Relaxed structures from a DFT study of interstitial H in amorphous In-Ga-Zn oxide (In:Ga:Zn = 2:1:1)

They can include metastable forms and reference structures, such as a clean host or a free molecule. Learned potentials proposed many of the starting structures, and made any amorphous part.

A periodic cell (Ga18HIn36O99Zn18, charge +1), relaxed in r2SCAN:
172
Lattice="13.0742 0 0 0 13.0742 0 0 0 13.0742" pbc="T T T"
O 0.905 3.09 0.111
Zn 1.475 5.02 0.053
Zn 12.948 10.427 0.125
O 8.441 6.057 0.165
In 3.371 9.364 0.183
O 9.307 9.839 0.512
O 3.019 0.44 0.572
In 6.146 1.849 0.582
Zn 7.649 4.368 0.557
O 0.149 6.439 0.641
O 11.013 1.751 0.684
O 8.163 2.431 0.716
Zn 2.698 2.446 0.781
O 5.816 7.405 0.757
Ga 10.648 8.668 0.811
O 2.928 7.455 0.884
Zn 1.701 12.184 1.031
O 12.84 12.373 0.989
O 2.869 4.47 1.301
In 4.387 5.941 1.265
O 6.867 11.043 1.539
O 12.214 9.345 1.559
O 10.178 12.451 1.627
In 12.552 2.87 1.678
O 6.053 4.449 1.682
O 11.247 4.506 1.844
Ga 11.822 6.216 1.86
Zn 8.488 6.894 1.928
O 4.064 10.285 1.919
Zn 1.373 7.402 1.964
In 5.867 9.157 1.98
Zn 8.757 11.096 1.969
In 9.35 1.266 2.086
O 10.397 7.356 2.097
O 5.427 1.331 2.383
In 3.678 0.277 2.797
O 2.384 1.954 2.756
O 7.56 8.342 2.804
O 2.164 11.957 2.913
In 11.876 12.433 2.863
O 1.585 8.895 3.138
O 12.599 1.343 3.289
O 0.643 3.867 3.294
In 2.802 3.983 3.339
Zn 9.979 4.355 3.309
O 8.341 5.385 3.276
O 12.917 6.72 3.338
O 8.072 0.215 3.393
Ga 6.192 4.762 3.493
O 4.264 5.464 3.487
Ga 3.213 9.674 3.471
O 9.851 2.488 3.65
In 12.641 8.982 3.663
O 4.667 8.526 3.759
O 9.291 10.554 3.761
O 12.861 11.116 4.066
In 6.502 1.294 4.211
Ga 8.107 9.262 4.256
Ga 1.124 1.952 4.359
Ga 12.971 5.124 4.448
O 6.381 3.317 4.646
O 4.702 0.182 4.701
Ga 1.523 11.751 4.733
O 11.191 4.858 4.832
O 6.36 6.08 4.85
Ga 8.171 6.219 4.94
In 11.187 1.761 5.036
O 3.1 10.704 5.034
O 10.8 12.773 4.981
In 4.467 6.979 5.136
In 8.734 12.101 5.09
O 2.737 2.904 5.158
O 1.766 0.435 5.263
O 8.8 7.887 5.258
O 7.01 10.321 5.398
O 11.784 9.062 5.566
Zn 5.608 11.824 5.599
O 12.954 2.619 5.695
O 1.22 5.344 5.674
O 2.689 7.945 5.912
O 7.141 0.134 5.994
Zn 3.546 1.213 5.973
In 11.744 11.174 6.088
O 8.374 5.041 6.34
Zn 2.791 4.338 6.428
O 0.697 11.243 6.473
In 6.274 4.077 6.639
O 4.407 5.361 6.631
In 10.321 4.445 6.654
Zn 1.403 6.93 6.702
In 10.109 8.562 6.747
O 9.647 10.727 6.673
O 10.186 2.321 6.807
In 3.415 9.644 6.821
O 4.98 2.324 7.076
O 5.113 8.171 7.088
O 5.103 11.072 7.317
O 10.394 6.548 7.396
In 6.661 9.533 7.354
Zn 6.499 1.057 7.599
In 0.176 2.902 7.73
H 12.499 8.801 7.846
O 3.202 0.315 7.888
O 8.341 8.289 8.046
In 1.335 12.403 8.026
O 7.63 2.675 8.061
O 2.155 3.586 8.139
O 11.762 4.401 8.166
Zn 8.464 6.227 8.231
O 0.109 0.985 8.309
Ga 9.272 1.811 8.328
O 0.53 6.603 8.31
O 6.664 5.369 8.351
In 4.969 6.516 8.421
O 11.704 8.69 8.391
Ga 11.812 6.51 8.53
O 2.771 10.632 8.5
Zn 9.464 11.55 8.452
O 11.37 11.84 8.53
O 8.552 0.129 8.761
Ga 4.27 12.027 8.764
In 3.761 2.221 8.861
O 5.579 0.315 9.208
O 3.159 6.266 9.312
O 6.646 9.869 9.449
In 1.45 5.115 9.51
O 10.55 2.169 9.679
O 9.106 5.016 9.678
In 11.895 0.363 9.799
In 7.281 3.855 9.836
Ga 8.241 8.988 9.819
O 0.56 11.672 9.842
O 5.064 3.536 9.858
In 11.961 10.27 9.941
Ga 11.324 3.985 10.039
O 9.646 10.192 9.984
O 0.132 3.556 10.092
O 11.668 6.072 10.31
O 5.348 7.346 10.442
In 7.225 0.178 10.498
O 2.682 1.747 10.618
In 2.026 10.402 10.593
O 3.79 11.752 10.588
Zn 5.226 9.352 10.677
O 0.318 9.038 10.857
O 7.787 2.105 10.997
Ga 3.41 6.889 11.044
O 8.272 7.594 10.96
O 3.256 8.75 11.182
Zn 0.932 2.264 11.357
O 1.573 6.056 11.424
In 9.757 6.1 11.511
O 12.708 0.885 11.582
Ga 4.878 4.018 11.601
O 7.62 11.527 11.58
In 3.822 0.434 11.736
In 12.897 7.242 11.705
O 10.069 0.136 11.758
O 10.562 4.069 11.751
O 6.677 4.622 11.8
O 11.654 11.093 11.918
In 9.656 2.218 11.98
In 6.653 6.79 12.034
In 9.582 11.108 11.975
O 4.139 5.586 12.171
O 5.834 0.119 12.437
O 10.964 7.672 12.361
O 5.307 9.966 12.509
O 4.478 2.586 12.679
O 1.783 10.669 12.805
Ga 11.639 0.105 12.878
Ga 6.335 11.417 12.916

A periodic cell (Ga18HIn36O99Zn18, charge +1), relaxed in HSE06:
172
Lattice="13.0742 0 0 0 13.0742 0 0 0 13.0742" pbc="T T T"
Zn 1.48 5.027 0.047
O 0.91 3.095 0.125
Zn 12.952 10.435 0.105
O 8.43 6.044 0.165
In 3.389 9.355 0.161
O 9.352 9.864 0.492
O 3.019 0.443 0.569
In 6.139 1.781 0.584
Zn 7.611 4.359 0.562
O 0.15 6.449 0.628
O 11.016 1.763 0.69
O 8.134 2.41 0.718
O 5.796 7.423 0.734
Zn 2.713 2.457 0.786
Ga 10.662 8.664 0.783
O 2.937 7.46 0.869
Zn 1.718 12.169 1.026
O 12.844 12.373 0.981
O 2.861 4.498 1.32
In 4.383 5.949 1.26
O 12.235 9.318 1.533
O 6.876 11.014 1.507
In 12.556 2.876 1.681
O 6.047 4.514 1.713
O 10.18 12.473 1.664
Ga 11.829 6.224 1.846
O 11.274 4.513 1.855
Zn 8.499 6.881 1.942
Zn 1.372 7.422 1.931
O 4.072 10.235 1.909
In 5.871 9.143 1.991
Zn 8.77 11.082 1.957
In 9.349 1.277 2.089
O 10.404 7.359 2.068
O 5.422 1.319 2.391
In 3.662 0.302 2.826
O 2.4 1.977 2.752
O 7.564 8.348 2.811
O 2.197 11.945 2.904
In 11.893 12.466 2.851
O 1.588 8.878 3.147
O 12.612 1.355 3.28
O 0.644 3.86 3.314
In 2.791 3.998 3.341
Zn 10.003 4.36 3.322
O 8.373 5.396 3.301
O 12.905 6.722 3.332
O 8.068 0.257 3.404
Ga 6.152 4.774 3.521
O 4.244 5.471 3.508
Ga 3.215 9.663 3.468
O 9.887 2.487 3.635
In 12.649 8.983 3.634
O 4.671 8.53 3.782
O 9.251 10.57 3.77
O 12.863 11.121 4.03
In 6.492 1.304 4.214
Ga 8.097 9.261 4.274
Ga 1.126 1.968 4.358
Ga 12.971 5.14 4.439
O 4.716 0.184 4.71
O 6.372 3.323 4.662
Ga 1.525 11.757 4.719
O 6.36 6.094 4.849
O 11.209 4.837 4.854
Ga 8.169 6.222 4.95
In 11.187 1.766 5.039
O 3.066 10.681 5.034
O 10.801 12.786 4.967
In 4.466 6.983 5.146
In 8.744 12.127 5.073
O 1.802 0.441 5.203
O 2.735 2.916 5.151
O 8.805 7.89 5.266
O 7.014 10.304 5.433
O 11.776 9.062 5.523
Zn 5.638 11.831 5.62
O 12.957 2.569 5.717
O 1.21 5.35 5.673
O 2.706 7.94 5.947
O 7.154 0.136 5.988
Zn 3.544 1.218 5.974
In 11.738 11.16 6.016
Zn 2.783 4.339 6.43
O 8.377 5.056 6.357
O 0.655 11.319 6.452
O 4.407 5.362 6.627
In 6.259 4.071 6.653
In 10.321 4.451 6.66
Zn 1.387 6.933 6.692
In 10.123 8.561 6.74
O 9.693 10.737 6.664
O 10.173 2.334 6.798
In 3.424 9.646 6.816
O 4.971 2.33 7.095
O 5.111 8.165 7.113
O 5.093 11.062 7.319
O 10.41 6.551 7.389
In 6.651 9.517 7.366
Zn 6.502 1.064 7.6
In 0.173 2.891 7.735
O 3.182 0.321 7.896
H 12.508 8.789 7.87
O 8.352 8.289 8.04
In 1.321 12.395 8.043
O 7.63 2.679 8.069
O 2.14 3.586 8.142
O 11.758 4.383 8.172
Zn 8.445 6.222 8.22
Ga 9.273 1.817 8.326
O 6.635 5.351 8.347
O 0.52 6.601 8.31
O 0.136 0.996 8.356
In 4.957 6.506 8.42
O 11.701 8.698 8.391
Zn 9.483 11.555 8.449
Ga 11.806 6.499 8.535
O 2.759 10.627 8.479
O 11.367 11.867 8.606
O 8.556 0.137 8.756
Ga 4.251 12.031 8.755
In 3.749 2.224 8.87
O 5.586 0.289 9.193
O 3.164 6.236 9.319
O 6.654 9.845 9.444
In 1.441 5.12 9.502
O 10.556 2.17 9.669
O 9.06 5.042 9.692
In 11.891 0.387 9.814
In 7.269 3.853 9.841
Ga 8.252 8.976 9.814
O 0.58 11.643 9.84
O 5.071 3.499 9.882
In 11.968 10.281 9.944
O 9.64 10.188 9.985
O 0.141 3.568 10.103
Ga 11.342 3.975 10.051
O 11.657 6.056 10.308
In 7.22 0.185 10.476
O 5.345 7.314 10.451
O 2.708 1.764 10.642
In 2.029 10.381 10.586
O 3.753 11.767 10.567
Zn 5.231 9.313 10.662
O 0.302 9.033 10.864
O 7.797 2.098 10.985
Ga 3.408 6.869 11.045
O 8.266 7.605 10.978
O 3.251 8.732 11.164
Zn 0.94 2.268 11.364
O 1.557 6.057 11.408
In 9.738 6.091 11.509
O 12.719 0.885 11.582
Ga 4.878 4.004 11.615
O 7.637 11.566 11.578
In 3.801 0.412 11.742
O 10.534 4.056 11.734
In 12.887 7.234 11.689
O 10.079 0.15 11.787
O 6.665 4.627 11.801
O 11.652 11.096 11.905
In 9.642 2.213 11.986
In 6.661 6.785 12.039
In 9.591 11.123 11.952
O 4.109 5.559 12.173
O 5.812 0.1 12.423
O 10.962 7.642 12.351
O 5.291 9.982 12.468
O 4.5 2.592 12.717
O 1.799 10.651 12.8
Ga 11.65 0.126 12.883
Ga 6.341 11.402 12.892

A periodic cell (Ga18HIn36O99Zn18, charge +1), relaxed in r2SCAN:
172
Lattice="13.0742 0 0 0 13.0742 0 0 0 13.0742" pbc="T T T"
O 0.915 3.084 0.117
Zn 1.488 5.016 0.052
Zn 12.923 10.434 0.081
O 8.459 6.071 0.167
In 3.362 9.365 0.188
O 3.018 0.466 0.524
In 6.182 1.867 0.514
O 9.298 9.861 0.507
Zn 7.668 4.387 0.567
O 0.157 6.44 0.65
O 11.029 1.783 0.667
O 8.187 2.455 0.704
Zn 2.712 2.47 0.783
O 5.809 7.415 0.758
Ga 10.636 8.69 0.812
O 2.934 7.464 0.936
Zn 1.676 12.228 0.932
O 12.815 12.36 0.968
O 2.87 4.466 1.325
In 4.39 5.939 1.282
O 6.85 11.052 1.55
O 12.181 9.412 1.565
O 10.176 12.473 1.634
In 12.556 2.89 1.69
O 6.072 4.482 1.69
O 11.236 4.523 1.838
Ga 11.816 6.229 1.852
Zn 8.503 6.895 1.938
O 4.057 10.247 1.948
Zn 1.366 7.386 1.992
In 5.877 9.152 1.991
Zn 8.748 11.114 1.96
In 9.352 1.288 2.072
O 10.407 7.386 2.111
O 5.469 1.355 2.331
In 3.735 0.292 2.693
O 2.393 1.936 2.781
O 7.576 8.346 2.811
O 2.179 12.033 2.803
In 11.87 12.429 2.866
O 1.546 8.924 3.127
O 12.621 1.323 3.289
O 0.632 3.881 3.263
Zn 9.999 4.374 3.332
O 8.365 5.402 3.294
O 12.906 6.742 3.336
O 8.068 0.24 3.381
In 2.769 3.979 3.377
Ga 6.199 4.763 3.504
O 4.267 5.427 3.512
Ga 3.219 9.57 3.481
O 9.892 2.499 3.622
In 12.596 9.01 3.646
O 4.677 8.47 3.775
O 9.288 10.578 3.752
O 12.898 11.17 4.126
In 6.49 1.307 4.191
Ga 8.135 9.265 4.263
Ga 1.137 1.868 4.385
Ga 12.997 5.138 4.43
Ga 1.582 11.757 4.539
O 4.679 0.165 4.649
O 6.393 3.315 4.649
O 11.234 4.842 4.847
O 6.376 6.067 4.867
In 11.191 1.782 5.038
Ga 8.188 6.229 4.963
O 3.036 10.664 5.004
O 10.781 12.787 4.977
In 8.702 12.122 5.071
O 2.723 2.822 5.184
In 4.466 6.928 5.156
O 8.804 7.902 5.293
O 1.669 0.314 5.366
O 6.972 10.311 5.359
O 1.365 5.37 5.524
O 11.692 9.149 5.499
Zn 5.62 11.828 5.563
O 12.986 2.588 5.687
O 2.698 7.953 5.908
O 7.109 0.145 5.976
Zn 3.575 1.178 5.97
In 11.601 11.2 6.123
O 8.411 5.037 6.345
Zn 2.81 4.297 6.426
In 6.32 4.072 6.648
O 4.419 5.331 6.646
O 0.59 11.069 6.643
In 10.378 4.481 6.695
Zn 1.412 6.907 6.673
O 9.517 10.742 6.668
O 10.143 2.325 6.771
In 10.125 8.561 6.805
In 3.503 9.621 6.801
H 0.669 10.175 7.002
O 5.004 2.321 7.074
O 5.138 8.154 7.089
In 6.696 9.526 7.331
O 5.116 11.073 7.289
O 10.433 6.523 7.442
Zn 6.527 1.059 7.612
In 0.196 2.858 7.731
O 3.236 0.316 7.858
In 1.385 12.44 8.048
O 7.635 2.69 8.082
O 2.157 3.581 8.135
O 8.314 8.274 8.058
O 11.781 4.245 8.17
Zn 8.495 6.224 8.234
O 0.494 6.527 8.222
O 0.095 0.94 8.293
Ga 9.29 1.827 8.322
O 6.68 5.374 8.349
In 4.974 6.496 8.435
O 11.552 8.731 8.41
O 2.749 10.629 8.433
O 11.326 11.851 8.441
Zn 9.407 11.564 8.453
Ga 11.828 6.899 8.602
O 8.512 0.159 8.745
Ga 4.293 12.02 8.747
In 3.783 2.247 8.848
O 5.574 0.314 9.217
O 3.144 6.271 9.302
O 6.615 9.876 9.436
In 1.409 5.133 9.491
O 10.545 2.137 9.702
O 9.091 5.032 9.706
In 11.887 0.305 9.802
Ga 8.219 9.001 9.817
In 11.937 10.193 9.839
O 0.531 11.632 9.786
O 5.065 3.568 9.858
In 7.283 3.87 9.851
Ga 11.371 4.022 10.011
O 9.572 10.251 9.971
O 0.165 3.564 10.135
O 11.698 6.107 10.281
In 7.226 0.182 10.5
O 5.347 7.333 10.45
O 3.755 11.739 10.545
O 2.684 1.727 10.576
In 2.001 10.369 10.563
Zn 5.217 9.343 10.677
O 0.342 8.983 10.781
O 7.76 2.109 11.038
Ga 3.4 6.881 11.039
O 8.281 7.63 10.986
O 3.258 8.744 11.187
Zn 0.947 2.262 11.361
O 1.578 6.054 11.426
In 9.774 6.116 11.499
O 12.765 0.836 11.563
Ga 4.876 4.043 11.604
O 7.636 11.559 11.61
O 10.117 0.137 11.749
In 3.831 0.432 11.691
O 10.599 4.087 11.722
In 12.909 7.242 11.723
O 6.674 4.636 11.815
O 11.66 11.006 11.822
In 9.679 2.239 11.93
In 6.668 6.804 12.044
In 9.604 11.111 11.958
O 4.12 5.593 12.188
O 5.816 0.115 12.424
O 10.977 7.671 12.383
O 5.289 9.985 12.503
O 4.482 2.598 12.664
O 1.769 10.661 12.777
Ga 11.658 0.167 12.883
Ga 6.336 11.419 12.919

A periodic cell (Ga18HIn36O99Zn18, charge +1), relaxed in HSE06:
172
Lattice="13.0742 0 0 0 13.0742 0 0 0 13.0742" pbc="T T T"
Zn 1.495 5.023 0.043
O 0.921 3.088 0.131
Zn 12.922 10.442 0.067
O 8.448 6.059 0.167
In 3.38 9.354 0.171
O 3.02 0.463 0.519
In 6.18 1.804 0.509
O 9.342 9.887 0.49
Zn 7.633 4.378 0.569
O 0.16 6.451 0.637
O 11.032 1.802 0.673
O 8.161 2.435 0.703
O 5.793 7.432 0.733
Zn 2.727 2.48 0.784
Ga 10.649 8.685 0.788
O 2.946 7.468 0.926
Zn 1.691 12.21 0.924
O 12.816 12.361 0.959
O 2.866 4.493 1.341
In 4.39 5.947 1.275
O 12.202 9.384 1.548
O 6.86 11.025 1.518
In 12.563 2.901 1.694
O 6.07 4.545 1.721
O 10.18 12.499 1.676
Ga 11.824 6.24 1.838
O 11.269 4.531 1.855
O 4.067 10.2 1.94
Zn 8.763 11.103 1.95
Zn 8.513 6.883 1.951
Zn 1.366 7.401 1.963
In 5.884 9.138 1.996
In 9.351 1.304 2.074
O 10.412 7.388 2.084
O 5.478 1.335 2.333
In 3.732 0.315 2.704
O 2.417 1.956 2.771
O 7.577 8.352 2.819
O 2.216 12.025 2.789
In 11.889 12.465 2.857
O 1.55 8.908 3.133
O 12.635 1.338 3.274
O 0.642 3.864 3.291
Zn 10.024 4.383 3.347
O 8.395 5.412 3.32
O 12.902 6.74 3.329
O 8.072 0.285 3.4
In 2.772 3.985 3.372
Ga 6.167 4.775 3.531
O 4.252 5.432 3.532
Ga 3.224 9.555 3.479
O 9.928 2.501 3.606
In 12.61 9.01 3.622
O 4.681 8.468 3.796
O 9.244 10.594 3.763
O 12.906 11.182 4.097
In 6.481 1.314 4.196
Ga 8.12 9.265 4.282
Ga 1.135 1.892 4.374
Ga 12.998 5.149 4.423
Ga 1.593 11.767 4.514
O 4.69 0.169 4.653
O 6.384 3.319 4.664
O 11.252 4.828 4.87
O 6.376 6.078 4.873
In 11.185 1.791 5.044
Ga 8.188 6.23 4.975
O 3.007 10.645 5
O 10.789 12.801 4.969
In 8.714 12.147 5.06
O 2.719 2.836 5.173
In 4.464 6.93 5.168
O 1.696 0.33 5.31
O 8.812 7.904 5.296
O 6.971 10.288 5.399
O 1.334 5.371 5.55
O 11.692 9.146 5.461
Zn 5.639 11.831 5.583
O 12.981 2.539 5.705
O 2.706 7.947 5.928
O 7.117 0.142 5.97
Zn 3.559 1.178 5.964
In 11.605 11.187 6.053
Zn 2.798 4.3 6.426
O 8.416 5.052 6.365
O 4.414 5.332 6.642
In 6.303 4.067 6.659
In 10.385 4.493 6.706
Zn 1.392 6.916 6.671
O 9.569 10.762 6.652
O 0.554 11.12 6.652
O 10.134 2.342 6.768
In 10.134 8.563 6.798
In 3.491 9.622 6.797
H 0.662 10.227 6.995
O 4.99 2.323 7.09
O 5.118 8.148 7.115
In 6.67 9.504 7.344
O 5.094 11.06 7.29
O 10.446 6.529 7.442
Zn 6.525 1.065 7.611
In 0.192 2.847 7.728
O 3.215 0.318 7.869
O 8.315 8.276 8.048
O 7.633 2.691 8.088
O 2.141 3.577 8.136
In 1.376 12.433 8.094
O 11.78 4.221 8.177
Zn 8.475 6.22 8.224
O 0.489 6.543 8.239
O 0.126 0.955 8.35
Ga 9.29 1.833 8.32
O 6.649 5.355 8.343
In 4.96 6.485 8.434
O 11.545 8.742 8.403
O 2.729 10.617 8.418
Zn 9.432 11.569 8.448
O 11.336 11.872 8.508
Ga 11.824 6.915 8.61
O 8.521 0.164 8.74
Ga 4.278 12.021 8.737
In 3.768 2.251 8.854
O 5.584 0.283 9.199
O 3.151 6.233 9.311
O 6.614 9.851 9.431
In 1.399 5.14 9.481
O 10.545 2.133 9.7
O 9.039 5.058 9.722
In 11.879 0.324 9.819
Ga 8.223 8.991 9.808
In 11.949 10.2 9.831
O 0.55 11.609 9.808
O 5.072 3.528 9.881
In 7.269 3.867 9.853
Ga 11.393 4.019 10.022
O 9.558 10.248 9.963
O 0.175 3.583 10.154
O 11.681 6.103 10.275
In 7.224 0.186 10.476
O 5.343 7.301 10.457
O 3.719 11.748 10.522
O 2.712 1.741 10.598
In 2.002 10.339 10.56
Zn 5.218 9.305 10.667
O 0.335 8.965 10.768
O 7.771 2.1 11.023
Ga 3.396 6.859 11.04
O 8.274 7.642 11
O 3.255 8.723 11.176
Zn 0.955 2.265 11.365
O 1.563 6.055 11.411
In 9.755 6.109 11.497
O 12.77 0.842 11.564
Ga 4.876 4.029 11.616
O 7.655 11.598 11.61
In 3.812 0.405 11.692
O 10.573 4.078 11.702
In 12.899 7.234 11.707
O 10.134 0.144 11.778
O 6.662 4.639 11.815
O 11.654 10.975 11.802
In 9.672 2.232 11.919
In 9.615 11.118 11.931
In 6.676 6.798 12.045
O 4.093 5.566 12.191
O 5.795 0.096 12.406
O 10.976 7.638 12.38
O 5.274 10.002 12.467
O 4.505 2.604 12.702
O 1.78 10.637 12.775
Ga 11.67 0.202 12.896
Ga 6.343 11.405 12.895

A periodic cell (Ga18HIn36O99Zn18, charge +1), relaxed in r2SCAN:
172
Lattice="13.0742 0 0 0 13.0742 0 0 0 13.0742" pbc="T T T"
O 0.923 3.093 0.141
Zn 1.488 5.022 0.075
In 3.446 9.479 0.108
O 8.451 6.066 0.161
In 6.18 1.857 0.542
O 9.386 9.879 0.504
O 3.012 0.442 0.571
Zn 7.644 4.391 0.578
O 11.042 1.763 0.684
O 8.185 2.463 0.725
O 2.964 7.546 0.704
Zn 2.735 2.47 0.798
O 0.173 6.458 0.757
O 5.831 7.416 0.776
Ga 10.694 8.673 0.776
Zn 1.655 12.212 1.03
O 12.805 12.334 0.959
O 2.864 4.512 1.341
In 4.369 5.989 1.276
O 12.358 9.255 1.431
O 6.881 11.044 1.54
Zn 1.33 7.756 1.619
O 10.166 12.475 1.645
In 12.539 2.877 1.689
O 6.053 4.494 1.7
O 11.254 4.527 1.874
Ga 11.811 6.23 1.918
Zn 8.492 6.898 1.932
O 4.076 10.298 1.926
In 5.885 9.159 2.008
Zn 8.771 11.097 1.963
In 9.359 1.292 2.083
O 10.389 7.392 2.065
O 5.495 1.288 2.347
In 3.744 0.239 2.734
O 2.474 1.958 2.759
O 7.59 8.358 2.813
O 2.16 12.006 2.902
In 11.867 12.443 2.852
O 1.579 8.834 3.125
O 12.654 1.314 3.322
O 0.643 3.819 3.287
O 8.401 5.405 3.299
O 8.116 0.272 3.437
In 2.785 4.031 3.377
Zn 10.007 4.359 3.364
Ga 6.165 4.78 3.51
O 4.262 5.481 3.507
Ga 3.216 9.627 3.454
O 10 2.486 3.622
O 12.566 6.854 3.584
In 12.63 9.075 3.639
O 4.655 8.48 3.725
O 9.302 10.575 3.753
O 12.886 11.137 4.022
In 6.503 1.306 4.215
H 11.862 6.642 4.227
Ga 1.217 1.853 4.277
Ga 8.157 9.26 4.274
O 4.704 0.177 4.679
O 6.379 3.33 4.652
Ga 1.534 11.74 4.711
Ga 13.008 4.491 4.849
O 6.372 6.119 4.826
O 11.221 4.884 4.922
Ga 8.179 6.236 4.957
O 3.1 10.675 4.996
O 10.836 12.742 5.008
In 11.208 1.703 5.084
In 8.748 12.105 5.103
O 2.74 2.878 5.162
In 4.464 6.973 5.159
O 1.752 0.412 5.309
O 8.845 7.889 5.28
O 6.99 10.298 5.369
O 11.703 9.114 5.503
O 1.349 5.307 5.617
Zn 5.619 11.816 5.577
O 12.984 2.727 5.684
O 2.674 7.932 5.894
O 7.132 0.126 5.993
Zn 3.576 1.204 5.975
In 11.739 11.148 6.172
O 8.358 5.035 6.342
O 0.718 11.205 6.427
Zn 2.864 4.293 6.469
Zn 1.343 6.928 6.638
In 6.31 4.071 6.666
In 10.293 4.45 6.75
O 4.451 5.349 6.651
O 9.577 10.736 6.672
O 10.136 2.295 6.775
In 10.132 8.571 6.817
In 3.394 9.631 6.804
O 4.998 2.326 7.083
O 5.088 8.163 7.1
In 6.652 9.525 7.331
O 5.094 11.07 7.291
O 10.402 6.51 7.446
Zn 6.527 1.053 7.603
In 0.22 2.856 7.823
O 3.211 0.318 7.875
O 8.299 8.277 8.042
In 1.36 12.377 7.963
O 7.644 2.682 8.084
O 0.064 0.914 8.204
O 2.183 3.572 8.167
O 11.771 4.24 8.158
O 0.49 6.541 8.238
Ga 9.29 1.801 8.342
Zn 8.47 6.247 8.263
O 6.671 5.378 8.382
Zn 9.421 11.554 8.444
In 4.962 6.509 8.452
O 11.518 8.691 8.477
O 2.776 10.64 8.476
O 11.342 11.829 8.457
Ga 11.807 6.858 8.598
Ga 4.281 12.025 8.746
O 8.52 0.14 8.762
In 3.793 2.203 8.881
O 5.568 0.33 9.207
O 3.148 6.273 9.354
O 6.63 9.884 9.426
In 1.42 5.147 9.501
O 10.559 2.128 9.699
O 9.107 4.997 9.688
In 11.932 0.291 9.781
Ga 8.229 8.999 9.804
In 11.939 10.196 9.84
O 0.533 11.64 9.763
O 5.067 3.538 9.878
In 7.275 3.859 9.858
Ga 11.353 4.007 10.008
O 9.581 10.244 9.977
O 0.168 3.553 10.115
O 11.699 6.069 10.28
In 7.214 0.193 10.5
O 5.344 7.337 10.475
O 2.683 1.73 10.621
Zn 5.218 9.356 10.627
In 2.015 10.418 10.552
O 3.789 11.75 10.566
O 8.28 7.601 10.947
O 7.762 2.115 11.042
O 0.292 9.085 11.009
Ga 3.401 6.913 11.087
O 3.27 8.792 11.112
Zn 0.947 2.27 11.388
O 1.544 6.063 11.454
In 9.758 6.087 11.492
O 12.732 0.874 11.554
Ga 4.871 4.035 11.618
O 7.633 11.559 11.586
In 3.808 0.413 11.739
O 10.605 4.075 11.734
In 12.883 7.218 11.718
O 10.055 0.161 11.801
O 6.667 4.64 11.819
O 11.659 11.143 11.791
In 9.597 11.132 11.945
In 9.674 2.237 11.951
In 6.673 6.811 12.048
O 4.098 5.577 12.194
O 5.82 0.119 12.431
O 10.966 7.636 12.35
O 5.365 9.974 12.468
O 4.479 2.601 12.701
O 1.828 10.742 12.763
Ga 11.649 0.125 12.859
Ga 6.364 11.431 12.916
Zn 12.97 10.393 12.998
